Relaxed structures: Fm-3m Co2MnGe(110) on Fm-3m Au(110)

1 cell of Co2MnGe(110) on 2 of Au(110), with [1-10] along [001]; the film is strained by +2.6% and +2.6% in the plane and −2.8% along its normal. The learned potential PET-MAD placed the film on the substrate, for up to three pairs of terminations. DFT then relaxed up to 6 Å on each side of the interface, with the rest of the substrate held and the rest of the film rigid, and the same atoms of each slab alone.

The interface (16 Au, 12 Co, 6 Ge and 6 Mn atoms), relaxed in r2SCAN+rVV10:
40
Lattice="0 4.1116 0 -5.8147 0 0 0 0 35.84" pbc="T T F"
Au -4.355 2.052 6.957
Au -1.448 2.052 6.957
Au -5.81 4.108 8.215
Au -2.903 4.108 8.215
Au -4.357 2.054 9.799
Au -1.45 2.054 9.799
Au -5.813 0.001 11.213
Au -2.906 0.001 11.213
Au -4.356 2.053 12.679
Au -1.454 2.053 12.679
Au -5.811 4.104 14.113
Au -2.904 4.11 14.127
Au -4.344 2.051 15.605
Au -1.461 2.05 15.606
Au -5.809 0.104 16.968
Au -2.902 4.007 17.039
Mn -2.902 1.706 19.034
Co -4.443 3.72 19.12
Co -1.361 3.72 19.12
Ge -5.809 1.683 19.236
Co -4.337 1.673 21.104
Co -1.466 1.673 21.104
Mn -5.809 3.731 21.136
Ge -2.902 3.73 21.074
Ge -5.809 1.675 23.081
Mn -2.902 1.675 23.089
Co -4.34 3.73 23.076
Co -1.463 3.73 23.076
Co -4.355 1.673 25.057
Co -1.448 1.673 25.057
Mn -5.809 3.728 25.057
Ge -2.902 3.728 25.057
Ge -5.809 1.673 27.004
Mn -2.902 1.673 27.004
Co -4.355 3.728 27.004
Co -1.448 3.728 27.004
Co -4.355 1.673 28.952
Co -1.448 1.673 28.952
Mn -5.809 3.728 28.952
Ge -2.902 3.728 28.952

The strained slab of Fm-3m Co2MnGe(110) alone (12 Co, 6 Ge and 6 Mn atoms), relaxed in r2SCAN+rVV10:
24
Lattice="0 4.1116 0 -5.8147 0 0 0 0 23.04" pbc="T T F"
Ge -5.805 1.684 6.622
Mn -2.897 1.685 6.575
Co -4.425 3.74 6.561
Co -1.369 3.74 6.561
Ge -2.897 3.74 8.512
Co -4.354 1.685 8.559
Co -1.441 1.684 8.559
Mn -5.805 3.74 8.567
Ge -5.805 1.685 10.524
Mn -2.897 1.685 10.526
Co -4.33 3.74 10.52
Co -1.465 3.74 10.52
Co -4.351 1.684 12.494
Co -1.444 1.684 12.494
Mn -5.805 3.74 12.494
Ge -2.897 3.74 12.494
Ge -5.805 1.684 14.442
Mn -2.897 1.684 14.442
Co -4.351 3.74 14.442
Co -1.444 3.74 14.442
Co -4.351 1.684 16.389
Co -1.444 1.684 16.389
Mn -5.805 3.74 16.389
Ge -2.897 3.74 16.389
